Relaxed structures: amorphous SiO2/HfO2 with an oxide layer of 75% B and 25% Ac

Each slab has the added oxide between SiO2 below and HfO2 above. Learned potentials melted, quenched and relaxed it. DFT then relaxed only its middle, for up to 12 steps.

A slab (Ac2B6Hf24O108Si24), relaxed in r2SCAN:
164
Lattice="10.5 0 0 0 10.5 0 0 0 29" pbc="T T F"
O 2.688 8.373 5.265
O 5.634 8.903 5.305
O 8.114 7.74 5.362
O 8.917 5.226 5.598
O 0.233 7.231 5.587
O 9.83 2.774 5.81
O 2.514 5.866 5.935
O 7.098 3.295 6.014
Si 9.237 6.753 6.025
Si 4.132 8.754 5.967
O 1.936 1.716 6.086
Si 1.753 7.309 6.113
Si 7.04 8.724 6.109
O 4.581 2.198 6.275
Si 8.638 3.799 6.311
O 4.945 4.82 6.256
O 7.721 10.191 6.328
Si 0.407 1.832 6.637
O 3.812 10.216 6.575
O 10.269 0.332 6.682
Si 5.612 3.394 6.679
Si 3.354 1.25 6.787
Si 3.883 5.871 6.83
O 4.424 7.41 6.855
Si 8.854 0.055 7.441
O 9.16 6.843 7.648
O 6.888 8.104 7.631
O 1.863 7.658 7.732
O 8.757 3.938 7.938
O 0.353 2.418 8.175
O 8.46 1.379 8.291
O 5.71 3.415 8.283
O 3.043 1.366 8.355
O 3.432 5.638 8.385
Si 8.254 7.881 8.503
O 9.001 9.326 8.485
Si 9.342 2.672 8.769
Si 2.546 6.866 9.01
O 7.981 6.938 9.776
Si 3.005 1.969 9.864
Si 5.591 3.525 9.871
O 3.524 7.81 9.898
O 4.037 3.192 10.144
O 1.393 6.438 10.097
O 1.579 2.528 10.32
O 9.486 2.968 10.346
O 6.076 5.015 10.294
O 6.449 2.416 10.728
O 10.358 8.485 10.689
O 10.266 0.607 10.822
Si 6.899 6.318 10.771
O 3.329 0.78 10.931
O 7.928 9.461 10.906
O 5.917 7.601 11.007
Si 0.213 2.155 11.064
Si 9.484 9.725 11.217
Si 0.528 7.123 11.3
Si 4.242 7.609 11.357
O 9.837 6.065 11.687
O 4.015 6.255 12.128
O 4.365 9.034 12.115
O 7.541 5.974 12.232
Hf 6.344 9.454 12.216
Si 6.555 2.027 12.323
Si 3.623 1.016 12.504
O 5.283 0.932 12.625
O 7.696 0.854 12.557
O 0.468 2.597 12.601
B 8.848 6.335 12.595
O 1.155 7.624 12.702
O 3.181 2.584 12.893
O 9.54 9.871 12.903
O 6.579 3.243 13.272
B 8.788 0.474 13.4
O 2.755 0.137 13.546
Si 1.72 2.913 13.604
O 9.033 7.005 13.75
O 6.861 8.712 13.835
Ac 5.181 5.024 13.892
O 1.706 4.462 14.079
Hf 0.16 8.266 14.356
B 1.794 0.468 14.499
O 9.061 1.098 14.502
O 1.6 1.816 14.81
O 3.248 6.481 14.908
O 1.042 10.001 15.054
Si 1.889 5.646 15.199
O 5.424 7.073 15.42
O 0.727 6.704 15.481
Hf 7.496 7.553 15.459
O 9.15 8.837 15.56
O 7.675 5.505 15.75
O 4.149 4.092 15.886
B 4.154 6.991 15.895
Hf 9.212 0.306 16.375
O 1.989 4.841 16.643
B 3.153 3.936 16.743
O 7.335 0.241 16.756
B 8.318 4.884 16.812
O 3.679 7.217 17.129
O 10.173 1.858 17.297
O 8.072 3.647 17.316
O 7.264 7.941 17.369
O 9.167 5.773 17.574
O 3.096 3.015 17.72
O 9.256 9.898 18.224
O 1.759 10.357 18.207
Hf 1.407 1.931 18.427
Hf 0.876 5.794 18.366
Hf 7.02 9.878 18.529
O 5.337 0.674 18.556
O 5.798 5.798 18.801
O 0.413 3.916 18.882
Hf 7.683 6.553 18.893
Ac 5.469 3.017 19.032
O 0.309 7.597 18.958
O 5.251 8.705 19.008
Hf 9.119 2.902 19.058
Hf 4.162 6.928 19.081
Hf 3.726 10.126 19.181
O 2.637 5.523 19.288
Hf 0.231 9.605 19.412
O 7.718 1.46 19.558
O 2.988 1.433 19.747
O 8.01 4.615 19.709
O 2.777 8.393 19.726
O 0.126 1.317 19.766
O 7.867 8.33 19.754
O 4.076 3.085 21.299
O 9.327 3.077 21.301
O 4.082 6.577 21.299
O 9.331 6.58 21.298
O 4.08 10.075 21.301
O 9.33 10.076 21.3
O 1.551 3.078 21.496
O 6.801 3.078 21.495
O 1.557 6.58 21.49
O 6.806 6.579 21.498
O 1.554 10.079 21.496
O 6.804 10.077 21.492
Hf 2.667 1.329 21.785
Hf 7.918 1.328 21.785
Hf 2.669 4.829 21.783
Hf 7.918 4.828 21.784
Hf 2.673 8.329 21.785
Hf 7.922 8.328 21.786
Hf 0.081 3.077 22.885
Hf 5.33 3.078 22.882
Hf 0.088 6.578 22.88
Hf 5.335 6.578 22.884
Hf 0.085 10.076 22.884
Hf 5.338 10.076 22.883
O 1.23 1.327 23.312
O 4.041 1.334 23.254
O 6.481 1.327 23.308
O 9.29 1.329 23.258
O 1.231 4.829 23.306
O 4.038 4.831 23.259
O 6.48 4.827 23.309
O 9.291 4.831 23.255
O 1.237 8.327 23.308
O 4.046 8.327 23.259
O 6.487 8.329 23.31
O 9.296 8.329 23.258

A slab (Ac2B6Hf24O108Si24), relaxed in r2SCAN:
164
Lattice="10.5 0 0 0 10.5 0 0 0 29" pbc="T T F"
O 8.064 9.692 5.194
O 6.904 7.275 5.435
O 8.141 2.042 5.635
O 1.685 6.778 5.705
O 9.667 7.594 5.71
O 1.143 9.414 5.699
O 4.306 6.373 5.832
Si 8.178 8.204 5.899
O 1.596 1.596 6.013
O 2.412 4.269 6.073
Si 8.206 0.493 6.189
Si 0.683 7.931 6.233
O 10.346 3.455 6.388
Si 2.838 5.842 6.359
Si 5.647 7.048 6.487
Si 0.858 0.258 6.581
Si 1.409 3.101 6.646
O 9.749 0.4 6.703
Si 8.802 3.103 6.712
O 8.108 4.556 6.887
O 5.395 8.51 7.217
O 6.993 0.261 7.284
O 7.948 8.412 7.52
O 6.148 6.028 7.636
O 0.767 7.976 7.863
O 2.857 6.079 7.953
Si 6.639 9.309 7.952
O 8.52 2.298 8.108
O 1.36 10.481 8.104
O 1.627 2.932 8.233
Si 7.375 5.182 8.204
Si 0.899 9.18 8.954
O 6.852 3.969 9.138
O 8.488 6.027 9.057
Si 2.256 5.572 9.371
O 0.628 5.72 9.381
O 6.281 9.765 9.39
Si 7.641 2.596 9.508
O 9.95 9.488 9.644
Si 2.106 2.773 9.766
O 2.888 4.172 9.889
O 3.007 1.487 10.148
Si 9.707 6.062 10.127
O 2.148 8.884 10.066
O 6.456 1.818 10.331
O 2.834 6.486 10.52
O 4.926 8.01 10.587
O 8.803 2.523 10.65
O 0.859 2.833 10.801
Si 3.295 7.956 10.833
Si 5.952 9.278 10.865
O 9.633 7.428 11.014
Si 9.211 9.01 11.048
O 9.578 4.893 11.216
O 7.559 9.083 11.342
Si 9.951 3.347 11.388
O 4.791 10.277 11.439
Si 3.591 0.89 11.562
Si 6.089 2.273 11.902
O 6.33 3.885 11.96
O 9.983 9.982 12.122
O 4.464 2.086 12.229
O 2.285 0.251 12.327
O 5.582 6.038 12.513
O 3.314 7.802 12.497
O 7.014 1.468 12.93
O 9.993 3.15 13.023
B 5.975 4.763 12.954
Si 0.888 10.148 13.011
Si 4.713 7.177 13.24
O 1.084 8.64 13.518
O 0.784 5.438 13.603
O 5.561 8.504 13.567
Si 0.474 3.947 14.127
O 0.495 0.69 14.183
Hf 1.872 7.005 14.17
O 5.989 4.425 14.256
O 1.764 3.029 14.434
O 3.842 6.436 14.416
Ac 8.558 1.458 14.627
O 8.207 9.623 15.197
Hf 6.114 9.251 15.345
O 10.023 3.854 15.503
O 5.839 0.776 15.624
O 7.214 7.58 15.626
O 2.659 10.209 15.636
Hf 1.746 1.478 15.712
B 8.365 8.298 15.672
O 3.818 2.089 16.048
Ac 4.571 4.63 16.069
O 1.88 5.169 16.089
O 1.797 7.552 16.078
O 4.361 8.54 16.082
B 5.106 1.701 16.295
O 9.5 7.869 16.273
B 3.338 9.407 16.455
O 10.421 0.929 16.681
B 2.13 6.408 16.805
O 5.776 2.522 17.262
Hf 0.281 4.429 17.275
O 1.421 2.785 17.489
O 3.42 6.389 17.492
B 10.085 0.045 17.639
O 6.279 9.288 17.65
O 6.022 6.176 17.824
O 3.303 9.484 17.84
O 1.161 6.201 17.974
O 0.493 9.521 18.012
Hf 10.146 7.611 18.102
O 9.162 5.454 18.184
Hf 4.884 7.842 18.157
O 8.867 0.02 18.262
O 3.806 1.478 19.161
Hf 5.449 2.554 19.24
O 3.716 4.126 19.225
Hf 7.413 6.02 19.223
O 8.579 7.85 19.204
Hf 7.397 9.638 19.253
Hf 2.196 2.55 19.376
Hf 2.076 9.454 19.413
Hf 2.643 5.85 19.465
O 3.524 7.726 19.676
O 1.229 0.796 19.845
O 6.37 0.842 19.827
O 6.436 4.301 19.822
O 1.133 4.352 19.769
O 6.215 7.834 19.829
O 0.953 7.829 19.85
O 2.296 2.568 21.487
O 7.552 2.564 21.495
O 2.301 6.063 21.487
O 7.552 6.058 21.492
O 2.296 9.561 21.486
O 7.546 9.567 21.494
O 5.022 2.564 21.681
O 10.272 2.568 21.691
O 5.024 6.064 21.689
O 10.273 6.067 21.684
O 5.02 9.566 21.689
O 10.266 9.564 21.679
Hf 0.882 0.814 21.967
Hf 6.137 0.816 21.978
Hf 0.887 4.318 21.973
Hf 6.139 4.313 21.975
Hf 0.886 7.817 21.969
Hf 6.135 7.815 21.975
Hf 3.549 2.563 23.071
Hf 8.8 2.565 23.082
Hf 3.548 6.063 23.075
Hf 8.802 6.064 23.077
Hf 3.546 9.564 23.074
Hf 8.8 9.563 23.076
O 2.249 0.814 23.44
O 2.251 4.319 23.45
O 2.253 7.816 23.444
O 7.505 7.813 23.445
O 4.691 0.818 23.499
O 7.503 0.818 23.454
O 9.944 0.81 23.495
O 4.693 4.31 23.494
O 7.503 4.314 23.453
O 9.947 4.319 23.5
O 4.694 7.813 23.5
O 9.947 7.816 23.497

A slab (Ac2B6Hf24O108Si24), relaxed in r2SCAN:
164
Lattice="10.5 0 0 0 10.5 0 0 0 29" pbc="T T F"
O 3.106 8.949 5.196
O 0.48 10.253 5.225
O 5.95 8.423 5.347
O 4.925 0.256 5.677
O 8.492 9.428 5.784
O 8.967 1.576 5.926
Si 4.584 9.181 5.874
Si 1.683 9.349 5.919
O 7.892 6.78 6.022
Si 9.61 0.079 6.104
Si 7.364 8.308 6.191
O 0.907 7.991 6.313
O 6.48 2.259 6.44
O 8.209 4.13 6.616
O 10.202 5.732 6.735
Si 8.014 2.541 6.848
Si 5.309 1.259 6.881
Si 8.597 5.654 6.966
O 3.987 2.076 7.249
O 2.145 10.183 7.231
Si 0.682 6.831 7.391
O 4.511 8.769 7.468
O 10.131 0.107 7.661
O 2.105 6.207 7.763
O 7.072 8.589 7.775
O 5.833 0.377 8.144
Si 1.116 0.447 8.224
O 1.533 2.036 8.209
O 8.243 2.182 8.419
Si 3.064 2.583 8.447
Si 5.747 9.278 8.414
O 3.358 4.165 8.515
O 8.265 6.064 8.516
O 0.012 7.313 8.796
Si 2.675 5.5 9.082
O 9.885 3.678 9.524
Si 9.131 6.929 9.59
O 1.174 10.294 9.654
O 3.491 1.857 9.852
Si 8.696 2.65 9.899
O 1.503 5.03 10.039
O 3.523 6.485 10.04
O 5.682 9.087 10.01
O 8.393 7.98 10.489
Si 0.111 4.596 10.609
O 9.447 1.531 10.846
O 9.668 5.897 10.816
O 7.598 3.344 10.867
O 1.873 8.32 11.167
Si 1.327 9.835 11.159
Si 3.576 1.406 11.422
Si 2.946 7.163 11.404
Si 6.073 9.912 11.356
O 7.595 10.428 11.383
O 4.973 0.547 11.593
O 2.368 0.35 11.841
O 10.325 9.774 11.829
Si 9.074 0.339 11.858
O 0.389 3.846 11.983
O 4.279 7.732 12.066
O 3.476 2.67 12.37
Si 7.368 3.873 12.436
O 6.93 5.446 12.484
O 2.361 6.074 12.453
O 6.139 8.911 12.701
Ac 8.569 7.174 12.759
B 5.115 8.08 13.029
B 10.155 3.503 13.067
O 6.282 3.035 13.223
O 8.836 3.76 13.213
O 8.994 0.611 13.484
Ac 4.349 4.385 13.595
O 0.044 6.366 13.805
O 0.381 2.803 13.99
Si 1.627 6.4 13.963
O 2.074 8.002 14.218
O 4.985 7.565 14.295
O 2.457 5.439 14.923
Si 9.104 0.182 15.031
O 7.167 7.367 15.147
B 5.854 7.809 15.316
B 2.448 8.691 15.289
O 3.358 9.717 15.323
O 9.91 9.303 15.422
Si 0.597 2.495 15.511
O 7.64 10.489 15.696
O 2.132 2.042 15.787
O 10.115 1.208 15.898
O 3.917 3.579 16.23
B 7.697 6.64 16.238
O 7.434 5.335 16.317
B 3.328 2.339 16.381
O 0.206 3.712 16.474
O 5.523 8.411 16.486
O 1.946 8.457 16.607
O 3.962 1.44 17.199
O 8.301 7.447 17.193
Hf 0.254 9.512 17.215
Hf 7.217 9.433 17.34
Hf 3.679 9.862 17.257
O 5.327 5.946 17.815
O 1.779 0.171 17.87
Hf 3.697 4.695 17.901
O 1.948 5.845 17.859
O 8.959 10.29 18.033
O 5.602 10.378 18.008
Hf 7.019 4.528 18.112
Hf 0.406 4.436 18.241
O 7.557 2.614 18.376
O 8.989 5.173 18.362
O 2.295 3.401 18.663
O 0.123 8.114 18.715
O 5.185 3.531 18.772
O 3.647 8.34 18.861
Hf 5.443 1.572 19.176
O 10.429 2.75 19.178
Hf 8.877 6.976 19.244
O 7.105 8.241 19.2
Hf 8.896 1.386 19.32
Hf 1.938 7.168 19.319
Hf 1.765 1.578 19.355
Hf 5.349 7.226 19.366
O 3.654 0.802 19.821
O 7.043 5.754 19.803
O 3.632 5.899 19.838
O 0.169 0.414 19.917
O 7.104 0.63 19.927
O 0.274 5.886 19.885
O 1.887 1.763 21.468
O 5.388 1.763 21.471
O 8.889 1.764 21.471
O 1.889 7.015 21.477
O 5.388 7.011 21.474
O 8.892 7.015 21.474
O 1.892 4.488 21.666
O 5.391 4.484 21.668
O 8.892 4.488 21.671
O 1.892 9.736 21.669
O 5.392 9.734 21.666
O 8.89 9.736 21.668
Hf 3.642 0.349 21.951
Hf 0.14 0.351 21.952
Hf 7.142 0.351 21.954
Hf 0.141 5.603 21.959
Hf 3.642 5.601 21.956
Hf 7.141 5.6 21.956
Hf 1.891 3.013 23.053
Hf 5.39 3.012 23.057
Hf 8.891 3.013 23.057
Hf 1.89 8.265 23.061
Hf 5.391 8.264 23.058
Hf 8.89 8.264 23.058
O 0.14 1.718 23.424
O 3.64 1.717 23.422
O 7.141 1.717 23.428
O 0.14 6.969 23.432
O 3.642 6.968 23.43
O 7.141 6.968 23.427
O 0.143 4.158 23.481
O 3.641 4.159 23.481
O 7.139 4.158 23.483
O 0.14 9.412 23.481
O 3.642 9.41 23.482
O 7.139 9.409 23.482

A slab (Ac2B6Hf24O108Si24), relaxed in r2SCAN:
164
Lattice="10.5 0 0 0 10.5 0 0 0 29" pbc="T T F"
O 5.563 3.87 5.208
O 8.309 4.967 5.222
O 2.836 3.386 5.442
O 0.028 6.51 5.482
O 0.514 9.245 5.598
O 0.252 3.848 5.706
O 1.137 1.319 5.9
Si 7.028 4.199 5.91
Si 9.777 5.136 5.944
O 6.629 0.207 6.103
O 9.182 0.542 6.122
O 7.637 2.713 6.118
Si 4.324 3.213 6.084
O 4.456 1.588 6.213
Si 1.472 2.885 6.179
Si 0.607 7.782 6.312
O 4.326 9.26 6.262
Si 0.201 0.11 6.433
Si 7.81 1.194 6.618
O 2.194 7.564 6.63
Si 5.103 0.162 6.655
O 6.644 5.121 7.205
Si 3.623 8.075 7.201
O 4.559 6.758 7.414
O 4.365 4.037 7.507
O 9.522 5.233 7.531
O 10.154 7.907 7.635
O 1.792 2.909 7.77
Si 5.218 5.362 7.973
O 0.399 10.289 8.054
O 7.838 1.337 8.22
O 5.194 0.178 8.262
O 3.38 8.829 8.626
Si 10.381 8.952 8.867
Si 1.697 3.891 9.048
O 1.668 5.554 9.033
Si 9.41 4.572 9.057
O 8.066 3.689 9.386
Si 4.158 10.089 9.379
Si 7.342 2.201 9.519
O 0.149 3.577 9.491
O 5.293 5.335 9.559
O 9.067 9.483 9.626
O 3.344 0.966 9.681
O 5.707 2.422 9.739
O 3.032 3.518 9.868
O 0.808 8.068 9.865
O 9.696 5.905 9.981
Si 0.751 6.448 10.086
Si 4.105 2.328 10.194
O 7.94 1.258 10.718
O 6.228 7.354 10.823
O 4.824 9.736 10.836
Si 5.435 5.944 11.042
Si 8.749 10.358 10.957
O 1.297 6.237 11.583
O 10.15 0.136 11.709
O 3.983 6.064 11.743
O 4.056 2.355 11.801
O 7.825 9.348 11.816
O 6.446 5.052 11.955
Si 6.998 8.01 12.101
Si 2.571 5.774 12.537
Si 4.822 9.729 12.479
B 7.64 5.418 12.575
O 1.638 1.613 12.695
O 2.332 4.166 12.685
O 7.923 6.809 12.717
Si 2.851 2.655 12.851
O 3.29 9.598 12.938
O 5.75 8.499 13.048
Si 0.393 0.629 13.077
O 5.467 0.562 13.14
O 8.484 4.532 13.08
O 1.095 9.773 13.757
O 2.314 6.555 13.891
O 9.866 1.337 14.048
B 2.464 9.62 14.024
B 5.952 1.033 14.316
O 3.604 2.477 14.279
Ac 10.487 7.231 14.403
O 5.948 2.438 14.542
B 4.761 3.192 14.484
O 8.75 8.764 14.631
O 4.774 4.522 14.664
Ac 8.606 3.063 14.898
O 6.578 0.315 15.262
O 2.881 9.485 15.296
O 9.04 5.725 15.68
Hf 7.364 9.049 15.833
O 6.301 7.398 15.932
Hf 5.029 5.922 16.058
O 6.946 4.779 16.348
O 0.176 3.554 16.483
B 8.123 5.49 16.586
O 3.508 6.957 16.624
O 2.602 3.455 16.812
B 1.374 3.977 16.949
O 0.768 7.911 16.856
Hf 2.679 8.659 17.07
O 8.404 9.211 17.506
O 8.211 2.818 17.75
O 4.875 4.904 17.853
O 1.222 4.896 18.049
O 8.396 5.513 17.976
O 1.383 10.1 18.01
O 4.394 9.495 18.174
Hf 6.618 3.881 18.291
Hf 10.161 8.939 18.253
Hf 9.855 3.687 18.437
Hf 3.442 3.651 18.611
O 5.284 2.446 18.701
O 0.271 2.219 19.161
O 2.785 7.454 19.28
O 10.033 7.307 19.439
Hf 4.66 0.651 19.547
O 2.982 1.894 19.451
O 6.432 7.27 19.457
Hf 1.309 0.67 19.697
Hf 1.334 6.164 19.696
Hf 8.154 6.393 19.802
Hf 4.73 8.201 19.754
O 6.942 4.666 20.056
O 2.814 4.753 20.137
O 9.953 4.863 20.122
O 10.214 9.951 20.058
O 6.02 9.829 20.162
O 3.112 9.961 20.246
O 1.235 0.777 21.782
O 4.74 0.774 21.781
O 8.238 0.778 21.782
O 1.244 6.027 21.795
O 4.743 6.026 21.795
O 8.245 6.031 21.801
O 1.239 3.5 21.987
O 4.742 3.499 21.984
O 8.241 3.503 21.99
O 1.243 8.747 21.979
O 4.742 8.745 21.98
O 8.242 8.75 21.988
Hf 2.991 4.615 22.276
Hf 6.491 4.617 22.281
Hf 9.992 4.618 22.283
Hf 2.992 9.864 22.262
Hf 6.491 9.863 22.266
Hf 9.993 9.865 22.264
Hf 1.238 2.025 23.37
Hf 4.739 2.025 23.369
Hf 8.238 2.025 23.371
Hf 1.245 7.281 23.377
Hf 4.742 7.279 23.378
Hf 8.244 7.282 23.384
O 2.99 0.732 23.733
O 6.488 0.731 23.738
O 9.987 0.73 23.739
O 2.989 3.173 23.799
O 6.488 3.172 23.803
O 9.989 3.172 23.804
O 2.995 5.984 23.75
O 6.492 5.984 23.756
O 10 5.984 23.759
O 2.993 8.429 23.798
O 6.49 8.427 23.799
O 9.996 8.428 23.797

A slab (Ac2B6Hf24O108Si24), relaxed in r2SCAN:
164
Lattice="10.5 0 0 0 10.5 0 0 0 29" pbc="T T F"
O 8.124 0.929 5.221
O 9.106 3.44 5.421
O 7.974 6.078 5.364
O 7.489 8.835 5.438
O 5.513 0.102 5.534
O 0.269 1.223 5.493
Si 9.298 1.867 5.859
Si 7.098 10.354 5.882
O 2.879 0.58 6.033
O 4.642 2.486 6.125
Si 8.251 4.642 6.143
Si 7.268 7.373 6.118
O 5.643 7.14 6.158
O 6.774 4.021 6.343
O 1.047 9.253 6.297
Si 1.318 0.357 6.413
Si 4.408 0.924 6.417
O 4.247 4.987 6.38
O 2.831 7.26 6.477
Si 5.257 3.793 6.812
Si 4.265 6.544 6.8
Si 1.547 7.996 7.204
O 7.22 0.104 7.494
O 9.171 1.807 7.479
O 9.016 5.047 7.532
O 0.276 7.023 7.486
O 8.074 7.434 7.552
O 4.71 0.629 8.007
O 1.049 0.831 7.95
Si 9.333 6.546 8.106
O 5.75 8.758 8.311
O 5.366 3.629 8.424
O 4.401 6.579 8.422
Si 6.03 10.327 8.548
Si 10.263 1.562 8.631
O 2.059 8.61 8.611
O 2.837 3.448 8.984
O 0.22 2.993 9.212
Si 5.191 7.644 9.319
Si 4.321 3.523 9.635
O 9.384 6.583 9.727
O 9.691 0.648 9.845
O 6.389 0.29 10.041
Si 1.559 3.388 9.99
O 6.387 6.906 10.076
Si 2.595 8.68 10.125
O 4.189 8.453 10.287
O 4.611 2.183 10.481
O 1.334 4.841 10.617
O 4.302 4.786 10.67
O 2.284 10.139 10.739
O 1.969 7.439 10.916
O 9.897 8.79 11
Si 5.697 1.21 11.177
O 1.864 2.287 11.153
Si 9.467 7.251 11.219
Si 9.586 10.361 11.279
O 7.043 4.771 11.587
Si 1.536 6.072 11.624
Si 6.721 6.36 11.551
Si 1.844 0.797 11.771
O 6.689 2.208 11.977
O 8.044 7.158 12.008
O 8.334 0.093 12.202
O 4.947 0.253 12.232
O 0.327 0.461 12.238
Si 4.284 5.241 12.237
O 0.046 6.445 12.157
O 5.327 6.505 12.419
O 2.755 5.634 12.645
Si 6.57 3.671 12.702
O 2.785 0.773 13.118
O 4.978 4.018 13.075
B 4.179 0.501 13.334
O 7.529 3.567 13.942
Ac 8.681 1.488 14.108
O 4.583 0.56 14.598
O 0.512 2.359 14.713
O 10.2 4.615 15.1
B 0.444 3.488 15.467
O 8.153 5.91 15.527
B 8.913 4.76 15.574
Ac 2.763 1.559 15.755
O 3.526 5.793 15.76
O 8.101 0.399 16.168
B 4.379 4.834 16.245
O 4.239 3.487 16.258
B 3.519 7.085 16.287
O 8.518 3.673 16.364
O 4.755 7.692 16.495
O 1.225 3.431 16.623
O 7.017 8.773 16.642
Hf 6.823 6.723 16.739
O 2.392 7.746 16.671
B 7.323 10.108 16.842
O 5.473 5.187 17.055
O 6.504 0.075 17.978
O 3.377 10.194 18.022
O 7.749 5.609 18.145
Hf 5.123 8.99 18.116
O 0.371 10.017 18.097
O 3.215 2.279 18.228
Hf 8.611 3.71 18.287
O 3.117 4.79 18.44
O 10.369 4.888 18.378
Hf 1.88 8.766 18.35
Hf 4.832 3.558 18.477
Hf 1.409 3.507 18.646
O 9.991 2.304 18.72
O 6.865 2.761 18.739
O 6.259 7.525 18.759
O 3.723 7.863 19.16
O 1.341 7.205 19.506
Hf 10.448 0.609 19.702
Hf 3.293 0.9 19.799
Hf 6.666 0.976 19.823
Hf 3.188 6.112 19.886
Hf 10.243 6.109 19.936
O 1.559 1.962 20.043
Hf 7.135 6.263 19.951
O 4.9 2.153 20.065
O 5.109 5.054 20.119
O 8.741 7.364 20.138
O 8.517 0.134 20.2
O 5.143 10.071 20.17
O 1.727 9.922 20.292
O 8.569 4.674 20.354
O 1.526 4.787 20.394
O 3.335 0.699 21.971
O 6.835 0.699 21.974
O 10.336 0.692 21.975
O 10.339 5.941 21.979
O 3.336 5.95 21.976
O 6.835 5.951 21.979
O 3.337 3.424 22.172
O 6.84 3.425 22.167
O 10.338 3.416 22.169
O 3.337 8.672 22.174
O 6.835 8.672 22.172
O 10.336 8.665 22.16
Hf 1.586 4.537 22.461
Hf 5.088 4.541 22.457
Hf 8.59 4.539 22.46
Hf 1.585 9.786 22.453
Hf 5.086 9.789 22.459
Hf 8.587 9.788 22.454
Hf 10.336 1.948 23.56
Hf 3.335 1.951 23.557
Hf 6.837 1.955 23.556
Hf 3.335 7.201 23.563
Hf 6.836 7.204 23.563
Hf 10.336 7.203 23.558
O 1.585 0.656 23.925
O 5.083 0.661 23.928
O 8.585 0.658 23.927
O 1.589 5.908 23.933
O 5.084 5.91 23.931
O 8.586 5.91 23.932
O 1.584 3.098 23.989
O 5.089 3.101 23.982
O 8.586 3.1 23.986
O 1.581 8.351 23.984
O 5.087 8.352 23.991
O 8.59 8.353 23.983

A slab (Ac2B6Hf24O108Si24), relaxed in r2SCAN:
164
Lattice="10.5 0 0 0 10.5 0 0 0 29" pbc="T T F"
O 4.651 5.591 5.331
O 7.371 4.934 5.359
O 6.246 7.569 5.546
O 1.428 1.684 5.606
O 9.384 2.866 5.601
O 2.756 3.813 5.567
Si 6.162 5.963 5.848
O 9.777 0.232 5.871
O 4.251 1.66 6.033
Si 3.29 5.213 6.15
Si 10.389 1.69 6.175
O 6.855 2.518 6.211
Si 8.045 3.649 6.187
O 2.093 6.323 6.162
O 6.211 10.37 6.172
Si 2.782 2.344 6.255
O 8.3 8.687 6.319
O 0.492 8.458 6.509
Si 6.706 8.83 6.492
Si 5.757 1.38 6.646
Si 9.676 9.382 6.754
Si 1.117 7.121 7.201
O 6.214 5.723 7.454
O 8.59 4.231 7.627
O 3.717 4.89 7.68
O 10.267 6.33 7.687
O 10.495 1.789 7.806
O 2.528 2.356 7.874
O 6.161 8.542 7.989
O 5.701 1.542 8.259
O 9.468 9.701 8.325
O 0.676 4.146 8.491
Si 9.78 4.975 8.453
Si 5.046 5.304 8.485
O 2.06 7.514 8.472
Si 1.121 2.605 8.648
O 5.54 4.035 9.334
O 4.824 6.651 9.376
Si 5.841 7.938 9.489
Si 5.951 2.473 9.558
O 7.561 2.343 9.768
Si 10.002 9.674 9.804
O 1.076 9.413 9.931
O 9.361 5.269 9.963
Si 1.77 7.947 10.022
O 1.082 2.296 10.241
O 7.079 7.299 10.367
O 9.398 8.318 10.386
O 9.516 0.508 10.496
O 5.257 9.106 10.452
O 0.998 6.694 10.745
O 5.178 1.958 10.838
Si 8.38 1.579 10.916
O 2.981 8.21 11.022
Si 10.301 5.699 11.225
Si 8.315 7.65 11.334
O 9.268 2.706 11.633
O 7.313 0.671 11.711
Si 0.403 2.764 11.67
Si 4.135 9.171 11.655
O 0.599 4.41 11.819
O 3.783 0.194 12.043
O 9.105 6.425 12.107
Si 4.271 1.793 12.19
O 3.234 3.002 12.18
O 8.078 8.694 12.537
O 0.853 1.901 12.92
Ac 3.065 5.246 12.967
O 4.486 8.227 12.955
Si 7.581 10.202 12.961
O 5.192 1.915 13.546
O 6.207 9.879 13.72
O 8.762 0.374 13.786
O 0.861 6.398 13.818
B 0.667 1.312 14.146
O 5.096 5.349 14.057
Si 5.515 8.492 14.214
O 6.574 7.218 14.276
O 1.343 0.147 14.354
B 6.224 5.826 14.54
B 0.717 5.269 14.559
O 1.677 4.291 14.704
B 5.404 2.178 14.877
Ac 9.079 7.252 15.02
O 10.392 1.906 15.137
O 7.213 5.176 15.217
O 10.068 5.026 15.28
B 1.308 9.665 15.322
O 6.679 2.068 15.397
Hf 8.454 1.145 15.591
O 4.347 2.556 15.686
O 4.916 8.639 15.658
O 2.429 9.031 15.685
O 0.069 9.33 15.896
O 7.746 9.717 15.925
Hf 0.515 3.581 16.525
O 2.177 2.304 16.712
B 3.526 2.567 16.767
O 8.932 3.153 16.976
Hf 7.36 4.614 17.204
O 8.629 6.185 17.217
Hf 3.759 9.225 17.163
O 1.53 5.078 17.343
O 5.527 5.279 17.388
O 5.3 0.274 17.517
O 8.991 0.62 17.537
Hf 7.067 9.677 17.791
O 1.974 10.323 17.792
Hf 0.018 9.593 17.951
O 3.92 2.674 18.097
O 3.389 7.575 18.182
O 5.857 8.231 18.185
O 0.508 7.763 18.462
O 0.358 2.776 18.567
O 8.704 8.727 18.579
O 7.049 2.95 18.658
Hf 1.891 6.251 18.811
Hf 2.008 1.506 18.866
Hf 8.967 2.056 18.91
Hf 5.234 6.476 18.874
Hf 5.447 1.636 19.017
Hf 9.092 6.81 19.045
O 7.158 0.462 19.447
O 7.241 5.769 19.388
O 0.162 0.435 19.494
O 3.704 0.562 19.576
O 3.616 5.435 19.553
O 0.06 5.532 19.557
O 1.91 1.603 21.132
O 5.404 1.601 21.126
O 8.913 1.605 21.124
O 1.91 6.852 21.129
O 5.408 6.852 21.128
O 8.911 6.855 21.126
O 1.908 4.33 21.322
O 5.405 4.331 21.317
O 8.907 4.333 21.319
O 1.911 9.578 21.32
O 5.406 9.581 21.324
O 8.91 9.584 21.32
Hf 0.161 0.201 21.613
Hf 3.658 0.199 21.617
Hf 7.158 0.198 21.611
Hf 0.157 5.449 21.612
Hf 7.157 5.45 21.612
Hf 3.657 5.45 21.613
Hf 1.908 2.865 22.714
Hf 5.406 2.864 22.707
Hf 8.908 2.863 22.707
Hf 1.908 8.114 22.712
Hf 5.408 8.113 22.712
Hf 8.909 8.116 22.708
O 0.158 1.575 23.084
O 3.659 1.576 23.086
O 7.159 1.575 23.077
O 0.155 4.016 23.137
O 3.658 4.017 23.14
O 7.155 4.014 23.133
O 0.159 6.826 23.08
O 3.658 6.825 23.084
O 7.159 6.825 23.08
O 0.159 9.268 23.138
O 3.657 9.266 23.144
O 7.158 9.266 23.137
